Relaxed structures from a DFT study of these cases:
- an O vacancy near the interface of amorphous Al2O3 on amorphous InGa3Zn2O8
- an O vacancy with added H near the interface of amorphous Al2O3 on amorphous InGa3Zn2O8

They can include metastable forms and reference structures, such as a clean host or a free molecule. Learned potentials proposed many of the starting structures, and made any amorphous part.

A periodic cell (Al52Ga30HIn10O157Zn20, charge +3), relaxed in r2SCAN:
270
Lattice="11 0 0 0 11 0 0 0 25.3497" pbc="T T T"
O 7.85 9.394 0.21
Ga 8.313 3.94 0.261
O 0.285 9.94 0.292
In 2.501 3.926 0.436
Zn 7.493 0.326 0.631
O 5.564 7.2 0.608
Zn 3.591 0.723 0.71
Ga 5.525 5.252 0.935
Ga 9.581 9.132 0.915
Ga 3.464 7.371 0.96
O 8.955 5.514 1.081
O 5.814 3.23 1.19
O 3.674 5.492 1.151
In 0.001 6.234 1.246
O 1.542 7.763 1.177
O 8.97 2.873 1.627
O 2.997 2.335 1.698
Zn 10.916 2.914 1.716
O 3.296 10.129 1.725
O 0.37 1.038 1.781
Zn 1.448 9.717 1.91
O 8.999 10.586 2.12
O 6.276 0.388 2.166
O 0.784 4.505 2.331
O 9.881 7.832 2.316
Ga 6.048 2.128 2.605
Zn 8.312 6.451 2.697
O 3.976 7.845 2.742
O 6.031 5.545 2.754
O 7.261 8.042 3.011
Ga 10.299 0.406 3.158
Zn 8.672 3.733 3.279
Ga 5.651 7.312 3.321
Ga 3.887 9.915 3.432
In 7.313 10.048 3.423
Ga 2.829 2.044 3.477
O 0.394 9.87 3.625
O 4.661 2.59 3.854
Zn 4.778 4.622 3.855
O 0.951 6.761 3.859
O 7.275 2.488 3.955
Ga 10.711 8.111 3.955
O 2.893 0.377 4.148
Ga 1.272 4.864 4.076
Zn 2.804 7.17 4.221
O 10.045 1.89 4.294
O 8.75 5.319 4.261
O 5.456 9.811 4.385
O 1.761 2.99 4.606
O 3.129 5.262 4.657
O 8.655 10.723 4.919
O 2.992 8.916 4.997
Zn 1.647 10.338 5.139
Ga 8.361 1.579 5.198
O 5.266 7.246 5.159
Ga 5.545 2.529 5.526
O 5.937 4.339 5.581
O 10.082 8.062 5.655
O 0.563 4.782 5.841
Zn 10.744 2.99 5.857
Ga 4.648 8.859 5.916
O 6.723 1.263 6.171
In 7.85 5.086 6.153
Zn 4.841 5.884 6.394
O 8.794 2.976 6.469
In 2.494 3.91 6.496
Zn 10.805 6.411 6.614
O 4.107 2.478 6.721
In 9.18 9.633 6.669
O 0.754 10.306 6.803
O 4.582 10.449 6.955
O 7.175 9.236 7.299
Ga 6.343 10.855 7.31
O 0.997 2.582 7.512
O 9.198 5.854 7.476
O 3.671 5.121 7.745
O 6.353 6.005 7.67
O 1.298 7.113 7.663
O 4.245 8.054 7.726
Zn 1.548 0.734 7.756
O 9.018 0.384 7.959
Ga 0.962 8.839 7.966
Ga 4.481 1.928 8.424
In 8.05 2.235 8.387
O 10.161 9.04 8.553
Ga 3.909 9.783 8.614
O 6.145 1.134 8.711
Zn 2.964 6.739 8.687
O 3.192 0.715 8.836
In 6.19 7.846 8.754
Ga 5.474 4.835 8.937
O 7.148 3.971 9.168
Zn 8.786 5.134 9.175
O 2.174 9.422 9.211
Ga 0.376 2.723 9.28
O 4.483 3.31 9.634
O 9.663 3.261 9.569
O 0.362 0.864 9.73
O 5.399 9.634 9.734
Ga 9.71 10.911 9.655
Ga 9.502 7.975 9.9
O 4.902 6.306 9.96
O 7.782 7.424 9.989
O 1.51 3.929 10.118
Zn 2.177 0.089 10.439
O 10.027 6.277 10.363
Zn 6.295 0.2 10.541
O 8.257 0.918 10.464
O 2.245 6.935 10.655
Ga 3.149 3.364 10.881
O 9.84 9.514 11.006
In 0.767 5.585 11.122
O 2.559 1.748 11.499
In 8.868 2.607 11.525
Zn 7.872 6.355 11.647
Ga 4.488 6.335 11.76
O 2.828 9.954 11.881
Ga 2.255 8.241 11.962
O 5.381 0.806 12.142
O 8.254 4.502 12.137
O 3.654 4.649 12.097
O 10.688 2.619 12.476
O 6.133 6.769 12.468
Ga 1.257 1.645 12.755
Ga 9.857 9.035 12.787
O 0.569 8.118 12.899
H 1.888 10.466 12.931
O 3.617 7.471 12.974
O 8.47 7.842 12.977
Zn 4.417 10.237 13.046
O 0.413 5.386 13.16
Ga 6.25 1.735 13.425
O 8.132 1.688 13.456
Ga 6.731 8.091 13.627
O 1.328 10.988 13.603
O 6.127 3.562 13.678
Zn 4.242 4.136 13.824
Al 7.788 4.285 13.815
Al 0.026 3.817 13.915
O 6.258 9.896 13.885
O 1.564 2.877 14.002
Al 0.6 6.836 14.162
O 9.662 10.071 14.316
O 9.374 3.979 14.617
O 3.341 9.406 14.691
Ga 9.22 0.875 14.768
O 7.439 5.714 14.808
Al 3.72 7.608 14.905
O 5.494 1.344 15.146
O 4.199 5.734 15.053
O 2.038 6.755 15.116
O 10.28 7.219 15.238
O 5.755 7.625 15.192
Al 2.026 10.425 15.29
Al 6.279 10.771 15.447
O 3.344 3.458 15.564
O 10.475 1.899 15.717
Al 5.839 5.826 15.724
Al 1.601 2.572 15.784
O 0.755 4.263 15.773
Al 2.529 5.138 15.792
Al 8.745 6.476 15.796
Al 9.949 8.963 15.769
O 7.928 0.236 16.005
O 2.323 1 15.969
O 8.302 8.239 16.097
O 0.594 9.628 16.06
Al 4.811 2.681 16.22
Al 9.768 3.512 16.386
O 5.84 4.126 16.501
O 5.634 9.729 16.665
Al 6.656 8.233 16.787
O 8.972 5.129 16.944
O 8.096 2.778 16.975
O 3.894 7.674 16.983
O 6.721 6.397 17.227
Al 7.344 4.332 17.414
O 2.798 10.176 17.411
O 2.552 5.259 17.542
Al 7.953 1.135 17.572
Al 4.229 9.279 17.614
O 4.354 1.905 17.69
O 1.585 2.575 17.722
Al 1.059 9.59 17.806
Al 2.694 1.014 17.882
Al 2.794 6.892 18.13
O 10.367 3.451 18.173
O 1.419 7.944 18.28
O 10.257 9.107 18.267
O 6.55 0.539 18.415
Al 1.22 4.318 18.358
O 9.438 0.812 18.461
O 6.915 8.518 18.529
O 0.959 0.229 18.562
Al 10.981 1.801 18.553
O 0.164 5.728 18.581
Al 9.523 5.038 18.974
Al 7.3 6.799 18.982
Al 10.771 7.434 19.02
O 7.565 4.712 19.117
O 9.034 6.824 19.106
Al 5.161 1.486 19.257
O 4.632 9.306 19.383
Al 9.546 10.289 19.407
O 3.381 0.858 19.639
Al 6.454 9.96 19.586
O 3.524 6.745 19.718
O 1.943 4.25 20.06
O 6.01 6.375 20.111
O 0.55 1.925 20.24
O 6.044 2.785 20.191
O 8.068 10.247 20.291
Al 1.089 0.18 20.482
Al 6.197 4.602 20.546
Al 4.926 7.753 20.549
O 5.61 0.331 20.64
O 2.141 9.726 20.567
O 9.882 4.694 20.687
O 0.21 7.468 20.736
Al 3.829 10.434 20.731
Al 3.017 5.472 20.822
O 10.541 10.37 20.812
O 6.305 8.777 21.205
Al 1.39 3.034 21.257
O 4.436 4.549 21.355
Al 1.754 8.175 21.537
Al 6.658 1.655 21.578
Al 0.138 5.804 21.591
O 3.701 8.298 21.79
O 1.916 6.29 21.926
Al 7.667 9.644 21.918
O 8.336 2.36 21.955
O 7.254 4.872 22.022
Al 8.916 4.206 22.101
O 1.09 0.453 22.277
O 2.767 2.458 22.252
O 0.54 4.022 22.41
O 3.927 10.925 22.532
Al 10.691 10.248 22.619
Al 4.21 3.383 22.671
O 9.149 9.092 22.733
O 7.043 0.131 22.765
O 9.855 5.976 22.84
O 5.685 2.438 22.865
O 0.881 8.875 23.038
Al 2.539 0.862 23.08
O 5.075 6.442 23.226
Al 6.63 5.794 23.405
Al 4.264 7.94 23.421
Al 9.329 7.487 23.546
Al 5.409 10.843 23.535
Al 8.773 1.766 23.58
O 10.062 0.577 23.921
O 9.329 3.611 23.915
O 7.629 7.159 23.961
O 5.498 9.138 24.012
Al 0.096 4.026 24.081
O 4.1 3.515 24.431
O 2.96 8.051 24.59
O 2.152 0.609 24.736
Al 5.748 2.604 24.767
O 6.69 4.635 24.798
Al 1.131 8.437 24.782
O 5.181 0.866 24.946
O 7.572 1.973 24.876
O 0.969 5.229 24.995
O 10.338 7.748 24.985
Al 6.65 8.226 25.024
O 0.573 2.664 25.111
Al 0.457 0.802 25.278

A periodic cell (Al52Ga30HIn10O157Zn20, charge +1), relaxed in r2SCAN:
270
Lattice="11 0 0 0 11 0 0 0 25.3497" pbc="T T T"
O 7.843 9.372 0.216
Ga 8.318 3.903 0.263
O 0.271 9.913 0.282
In 2.5 3.91 0.438
Zn 7.484 0.303 0.63
Zn 3.594 0.68 0.688
O 5.582 7.206 0.698
Ga 5.524 5.248 0.949
Ga 9.572 9.103 0.917
Ga 3.439 7.359 0.994
O 8.946 5.476 1.102
O 5.798 3.208 1.2
O 3.67 5.481 1.152
In 10.982 6.205 1.235
O 1.512 7.737 1.187
O 8.987 2.833 1.62
O 2.993 2.296 1.675
Zn 10.93 2.875 1.712
O 3.292 10.091 1.716
O 0.363 0.996 1.775
Zn 1.438 9.708 1.897
O 8.981 10.559 2.114
O 6.264 0.36 2.164
O 0.791 4.48 2.308
O 9.861 7.8 2.314
Ga 6.038 2.102 2.607
Zn 8.291 6.408 2.716
O 6.011 5.523 2.781
O 3.937 7.82 2.781
O 7.261 8.001 3.083
Ga 10.275 0.375 3.156
Zn 8.7 3.672 3.287
Ga 5.627 7.295 3.342
Ga 3.863 9.86 3.435
In 7.296 10.02 3.431
Ga 2.827 2.015 3.455
O 0.379 9.837 3.596
O 7.271 2.459 3.942
O 4.651 2.554 3.854
Zn 4.778 4.589 3.889
O 0.954 6.735 3.86
Ga 10.708 8.079 3.945
O 2.884 0.345 4.122
Ga 1.271 4.831 4.057
O 10.011 1.876 4.267
O 8.739 5.266 4.262
Zn 2.798 7.147 4.315
O 5.436 9.757 4.373
O 1.75 2.958 4.567
O 3.111 5.223 4.657
O 8.678 10.693 4.892
O 2.973 8.912 5.044
Zn 1.62 10.341 5.109
Ga 8.322 1.533 5.2
O 5.198 7.213 5.178
Ga 5.518 2.463 5.539
O 5.915 4.281 5.601
O 10.075 8.026 5.643
Zn 10.736 2.927 5.829
O 0.529 4.728 5.803
Ga 4.654 8.857 5.959
O 6.68 1.161 6.119
In 7.824 5.028 6.151
Zn 4.818 5.855 6.435
O 8.768 2.913 6.464
In 2.467 3.892 6.496
Zn 10.774 6.345 6.586
O 4.071 2.455 6.71
In 9.134 9.588 6.66
O 0.593 10.321 6.687
O 4.581 10.449 6.979
O 7.116 9.158 7.191
O 0.996 2.51 7.418
O 9.172 5.813 7.441
Ga 6.356 10.82 7.401
O 1.316 7.073 7.534
Zn 1.541 0.638 7.714
O 3.621 5.11 7.746
O 6.339 5.962 7.676
O 4.25 8.042 7.778
Ga 0.879 8.786 7.773
O 8.83 0.288 8.013
Ga 4.459 1.937 8.419
In 8.064 2.268 8.421
O 10.138 8.982 8.515
Ga 3.898 9.786 8.648
O 6.154 1.21 8.688
Zn 2.902 6.717 8.708
In 6.206 7.821 8.749
O 3.17 0.74 8.851
O 2.08 9.492 8.924
Ga 5.508 4.827 9.004
Ga 0.415 2.749 9.19
O 7.189 4.005 9.233
Zn 8.797 5.215 9.206
O 9.703 3.287 9.449
O 0.308 0.866 9.588
O 4.521 3.301 9.648
O 5.547 9.734 9.586
Ga 9.65 10.923 9.681
O 1.64 3.925 9.914
O 7.837 7.321 9.938
Ga 9.558 7.943 9.925
O 4.912 6.312 9.972
Zn 1.96 0.044 10.324
O 10.173 6.273 10.291
Zn 6.353 0.283 10.522
O 8.301 1.048 10.505
O 2.263 6.869 10.735
Ga 3.146 3.324 10.864
O 9.794 9.514 11
In 0.753 5.374 11.214
O 3.031 9.807 11.312
O 2.563 1.706 11.533
In 9.028 2.771 11.506
Ga 4.311 6.422 11.733
Zn 7.712 6.425 11.692
Ga 2.197 8.337 11.943
O 5.433 1.021 12.061
O 10.866 3.482 12.07
O 3.624 4.641 12.081
O 8.187 4.597 12.132
H 10.784 0.745 12.261
O 5.985 6.968 12.423
Zn 3.794 0.133 12.517
Ga 1.146 1.351 12.732
Ga 9.823 9.095 12.836
O 3.463 7.517 13.042
O 8.427 7.903 12.968
O 0.585 8.293 12.982
O 0.619 5.577 13.301
Ga 6.384 1.716 13.444
O 8.277 1.745 13.449
O 2.112 10.963 13.537
Ga 6.666 8.273 13.579
O 6.202 3.549 13.701
Al 0.09 3.975 13.838
Zn 4.335 4.129 13.762
Al 7.839 4.305 13.821
O 6.501 10.069 13.872
O 1.201 2.596 14.018
Al 0.689 7.017 14.266
O 9.758 10.116 14.397
O 9.445 3.954 14.587
Ga 9.291 0.902 14.82
O 7.479 5.729 14.808
Al 3.735 7.505 14.866
O 4.23 5.7 14.997
O 5.56 1.381 15.15
O 5.768 7.655 15.162
O 3.417 9.27 15.208
Al 2.087 10.447 15.198
O 2.08 6.778 15.268
O 10.315 7.301 15.312
O 3.314 3.406 15.428
Al 6.388 10.823 15.432
Al 5.861 5.861 15.699
Al 1.491 2.48 15.789
O 0.813 4.244 15.752
Al 2.533 5.092 15.799
Al 8.752 6.553 15.806
O 10.484 1.869 15.926
Al 9.992 9.024 15.937
O 7.999 0.306 16.049
O 0.695 9.668 16.049
O 2.327 0.954 16.062
O 8.305 8.293 16.127
Al 4.803 2.709 16.186
Al 9.796 3.548 16.39
O 5.826 4.167 16.494
O 5.725 9.787 16.643
Al 6.654 8.255 16.816
O 9.015 5.17 16.919
Al 4.08 9.287 16.885
O 8.101 2.849 16.979
O 4.075 7.559 17.05
O 6.777 6.406 17.206
Al 7.348 4.412 17.391
Al 7.97 1.212 17.594
O 2.609 5.243 17.556
O 4.363 1.968 17.686
O 1.592 2.58 17.745
O 2.898 10.2 17.67
Al 1.164 9.625 17.802
Al 2.732 1.035 17.928
Al 2.873 6.904 18.145
O 10.265 9.132 18.14
O 10.376 3.478 18.186
O 1.456 7.946 18.232
O 6.558 0.602 18.407
Al 1.267 4.32 18.372
O 9.424 0.841 18.512
Al 10.98 1.813 18.538
O 6.942 8.531 18.546
O 0.946 0.233 18.583
O 0.205 5.73 18.578
Al 9.548 5.058 18.952
Al 7.326 6.824 18.994
Al 10.824 7.437 18.973
O 7.587 4.768 19.105
O 9.076 6.856 19.078
Al 5.18 1.547 19.253
Al 9.533 10.274 19.371
Al 6.418 10.005 19.521
O 4.71 9.333 19.565
O 3.41 0.954 19.683
O 3.504 6.756 19.765
O 1.959 4.243 20.084
O 6.008 6.406 20.106
O 0.537 1.922 20.246
O 6.051 2.857 20.186
O 8.049 10.193 20.261
Al 1.067 0.172 20.48
Al 6.199 4.654 20.551
Al 4.938 7.82 20.574
O 2.159 9.746 20.595
O 5.678 0.413 20.653
O 9.877 4.722 20.673
O 0.246 7.484 20.699
Al 3.846 10.475 20.675
O 10.528 10.332 20.789
Al 3.011 5.487 20.855
Al 1.386 3.023 21.261
O 4.437 4.582 21.401
O 6.335 8.688 21.405
Al 1.787 8.167 21.541
Al 6.661 1.702 21.563
Al 0.123 5.82 21.569
O 8.341 2.375 21.947
O 3.667 8.198 21.857
Al 7.679 9.64 21.911
O 7.262 4.888 22.033
O 1.873 6.256 21.957
Al 8.934 4.219 22.104
O 1.07 0.443 22.277
O 2.758 2.453 22.275
O 0.488 3.982 22.402
O 3.948 10.914 22.506
Al 10.69 10.218 22.607
Al 4.205 3.384 22.682
O 9.161 9.085 22.74
O 7.093 0.147 22.792
O 9.839 5.982 22.821
O 5.695 2.459 22.87
O 0.884 8.856 23.04
Al 2.543 0.828 23.06
Al 6.636 5.779 23.435
O 5.065 6.4 23.395
Al 9.314 7.481 23.547
Al 4.263 7.913 23.465
Al 5.429 10.818 23.513
Al 8.729 1.714 23.559
O 10.048 0.557 23.915
O 9.319 3.599 23.925
O 7.633 7.136 24.006
Al 0.09 3.978 24.079
O 5.467 9.135 24.077
O 4.094 3.495 24.443
O 2.95 8.038 24.629
O 2.148 0.562 24.718
Al 5.742 2.594 24.772
O 6.695 4.612 24.824
Al 1.123 8.413 24.782
O 5.18 0.852 24.924
O 7.566 1.96 24.887
O 0.955 5.193 24.987
O 10.331 7.72 24.984
Al 6.633 8.206 25.046
O 0.58 2.625 25.108
Al 0.45 0.771 25.26

A periodic cell (Al52Ga30HIn10O157Zn20, charge +3), relaxed in r2SCAN:
270
Lattice="11 0 0 0 11 0 0 0 25.3497" pbc="T T T"
Ga 8.299 3.946 0.245
O 7.851 9.398 0.202
O 0.281 9.939 0.289
In 2.488 3.928 0.436
Zn 7.51 0.333 0.644
O 5.539 7.189 0.555
Zn 3.578 0.723 0.719
Ga 5.516 5.254 0.933
Ga 9.58 9.133 0.911
Ga 3.461 7.371 0.961
O 8.947 5.521 1.054
O 5.814 3.242 1.185
O 3.665 5.49 1.152
In 0 6.234 1.244
O 1.541 7.765 1.173
O 8.965 2.877 1.604
O 2.995 2.339 1.694
Zn 10.909 2.91 1.72
O 3.3 10.119 1.718
O 0.366 1.036 1.779
Zn 1.45 9.719 1.908
O 9 10.59 2.114
O 6.281 0.392 2.167
O 0.784 4.505 2.317
O 9.88 7.836 2.307
Ga 6.048 2.133 2.596
O 6.032 5.564 2.744
Zn 8.302 6.463 2.668
O 3.983 7.843 2.741
O 7.25 8.057 2.969
Ga 10.302 0.4 3.163
Zn 8.674 3.741 3.256
Ga 5.654 7.324 3.341
Ga 3.893 9.915 3.428
In 7.322 10.055 3.43
Ga 2.836 2.053 3.475
O 0.405 9.873 3.621
O 4.667 2.602 3.844
Zn 4.785 4.634 3.849
O 0.961 6.769 3.826
O 7.281 2.499 3.935
Ga 10.718 8.114 3.944
O 2.901 0.381 4.135
Ga 1.279 4.875 4.061
O 8.761 5.335 4.22
Zn 2.805 7.18 4.229
O 10.051 1.908 4.268
O 5.464 9.804 4.379
O 1.766 3.005 4.592
O 3.136 5.273 4.644
O 8.688 10.733 4.908
O 3.006 8.924 4.996
Zn 1.661 10.352 5.144
Ga 8.371 1.59 5.175
O 5.288 7.253 5.175
Ga 5.562 2.541 5.512
O 5.958 4.352 5.562
O 10.087 8.07 5.635
Zn 10.767 3 5.827
O 0.569 4.803 5.822
Ga 4.657 8.869 5.925
O 6.736 1.26 6.139
In 7.874 5.108 6.113
O 8.799 2.993 6.433
Zn 4.862 5.885 6.405
In 2.506 3.936 6.486
Zn 10.834 6.438 6.615
O 4.122 2.498 6.699
In 9.213 9.643 6.677
O 0.783 10.319 6.81
O 4.601 10.466 6.953
O 7.194 9.245 7.282
Ga 6.368 10.868 7.304
O 9.207 5.883 7.433
O 1.02 2.595 7.457
O 1.359 7.13 7.623
O 3.682 5.135 7.74
O 6.376 5.99 7.679
O 4.262 8.073 7.735
Zn 1.541 0.746 7.799
O 9.023 0.39 7.975
Ga 1.002 8.845 7.972
Ga 4.498 1.947 8.399
In 8.072 2.284 8.351
O 10.202 8.993 8.502
Ga 3.929 9.808 8.617
O 6.172 1.17 8.682
Zn 2.975 6.734 8.716
In 6.201 7.863 8.741
O 3.218 0.738 8.844
Ga 5.51 4.851 8.964
Ga 0.392 2.823 9.209
Zn 8.734 5.261 9.155
O 2.194 9.458 9.231
O 7.176 3.989 9.259
O 9.678 3.354 9.44
O 4.525 3.323 9.616
Ga 9.719 0.007 9.685
O 0.377 0.963 9.703
O 5.437 9.671 9.721
O 7.811 7.341 9.909
Ga 9.507 8.003 9.873
O 1.581 4.023 9.99
O 4.901 6.332 9.959
O 10.038 6.319 10.397
Zn 2.236 0.128 10.473
Zn 6.318 0.26 10.519
O 8.27 1.052 10.454
O 2.214 6.972 10.669
Ga 3.17 3.422 10.831
O 9.698 9.561 10.926
In 0.76 5.561 11.131
In 8.817 2.809 11.401
O 2.535 1.845 11.486
Zn 7.963 6.49 11.701
Ga 4.536 6.374 11.767
Ga 2.275 8.289 11.966
O 2.817 10.02 11.957
O 5.43 0.843 12.134
O 10.724 3.127 12.136
O 3.701 4.676 12.074
O 8.238 4.62 12.172
Ga 0.957 1.759 12.391
O 6.178 6.87 12.454
O 0.383 0.014 12.572
H 1.236 10.525 12.62
Ga 9.968 9.286 12.752
O 0.6 8.219 12.937
O 3.632 7.482 12.97
O 8.535 8.02 12.967
Zn 4.406 10.307 13.035
O 0.521 5.463 13.196
Ga 6.343 1.704 13.435
O 8.23 1.691 13.459
Ga 6.786 8.177 13.622
O 6.186 3.535 13.682
Zn 4.311 4.112 13.773
Al 7.817 4.286 13.83
Al 0.039 3.898 13.878
O 6.233 9.946 13.909
O 1.215 2.542 13.987
Al 0.647 6.919 14.174
O 9.672 10.082 14.429
O 9.4 3.919 14.624
O 3.373 9.369 14.723
Ga 9.229 0.865 14.839
O 7.473 5.707 14.823
Al 3.757 7.567 14.871
O 4.221 5.707 15.024
O 5.488 1.348 15.138
O 2.075 6.766 15.145
O 5.789 7.623 15.184
O 10.307 7.195 15.265
O 3.3 3.392 15.414
Al 6.252 10.783 15.483
Al 1.482 2.458 15.737
O 0.81 4.231 15.679
Al 2.523 5.089 15.748
Al 5.853 5.822 15.708
Al 2.244 10.229 15.692
Al 8.77 6.466 15.821
Al 9.978 8.929 15.779
O 10.442 1.837 15.924
O 7.891 0.246 16.038
O 2.309 0.928 15.957
O 8.332 8.218 16.147
O 0.644 9.551 16.137
Al 4.766 2.677 16.181
Al 9.716 3.472 16.413
O 5.806 4.12 16.49
O 5.625 9.709 16.686
Al 6.67 8.218 16.79
O 8.054 2.772 17.01
O 8.963 5.102 16.953
O 3.931 7.628 17.024
O 6.721 6.372 17.233
Al 7.304 4.336 17.421
O 2.828 10.114 17.443
O 2.553 5.209 17.513
Al 7.926 1.124 17.604
O 4.332 1.909 17.677
O 1.57 2.548 17.692
Al 4.277 9.208 17.683
Al 2.685 1.035 17.91
Al 1.019 9.534 17.921
Al 2.805 6.834 18.132
O 10.362 3.439 18.179
O 1.43 7.891 18.321
O 10.262 9.08 18.349
O 6.521 0.512 18.436
Al 1.219 4.287 18.352
O 9.41 0.785 18.494
Al 10.956 1.772 18.511
O 6.895 8.499 18.543
O 0.969 0.214 18.553
O 0.161 5.698 18.587
Al 9.514 5.007 18.979
Al 7.29 6.778 18.991
Al 10.762 7.389 19.05
O 7.551 4.694 19.125
O 9.026 6.795 19.107
Al 5.147 1.467 19.26
O 4.626 9.277 19.431
Al 9.515 10.274 19.448
O 3.384 0.831 19.634
Al 6.436 9.936 19.624
O 3.525 6.714 19.734
O 1.943 4.224 20.053
O 6.006 6.355 20.12
O 0.542 1.916 20.211
O 6.033 2.765 20.188
O 8.044 10.23 20.325
Al 1.064 0.183 20.494
Al 6.187 4.581 20.549
O 2.103 9.717 20.544
Al 4.924 7.711 20.607
O 5.594 0.314 20.662
O 9.872 4.678 20.695
Al 3.007 5.445 20.831
O 0.186 7.448 20.763
Al 3.807 10.397 20.759
O 10.52 10.378 20.836
O 6.3 8.752 21.236
Al 1.373 3.016 21.251
O 4.428 4.523 21.354
Al 1.734 8.165 21.543
Al 6.646 1.637 21.578
Al 0.129 5.784 21.61
O 3.674 8.339 21.79
O 1.911 6.279 21.927
O 8.323 2.344 21.951
O 7.243 4.857 22.022
Al 7.653 9.627 21.955
Al 8.898 4.187 22.102
O 2.754 2.447 22.244
O 1.079 0.459 22.28
O 0.54 4.013 22.409
O 3.909 10.922 22.546
Al 10.68 10.246 22.639
Al 4.199 3.362 22.668
O 9.147 9.083 22.748
O 7.04 0.127 22.782
O 5.67 2.416 22.864
O 9.847 5.959 22.855
O 0.878 8.879 23.039
Al 2.526 0.863 23.09
O 5.081 6.489 23.113
Al 6.614 5.806 23.387
Al 4.258 7.965 23.42
Al 5.398 10.86 23.546
Al 8.754 1.752 23.578
Al 9.323 7.475 23.555
O 10.049 0.572 23.926
O 9.319 3.597 23.904
O 7.617 7.162 23.956
O 5.492 9.153 24.018
Al 0.083 4.023 24.079
O 4.089 3.52 24.423
O 2.955 8.045 24.586
O 2.14 0.606 24.742
Al 5.736 2.608 24.767
O 6.668 4.643 24.779
Al 1.128 8.436 24.783
O 7.557 1.973 24.873
O 5.161 0.878 24.954
O 0.96 5.229 24.986
O 10.339 7.744 24.983
Al 6.646 8.235 25.023
O 0.564 2.662 25.107
Al 0.448 0.803 25.284
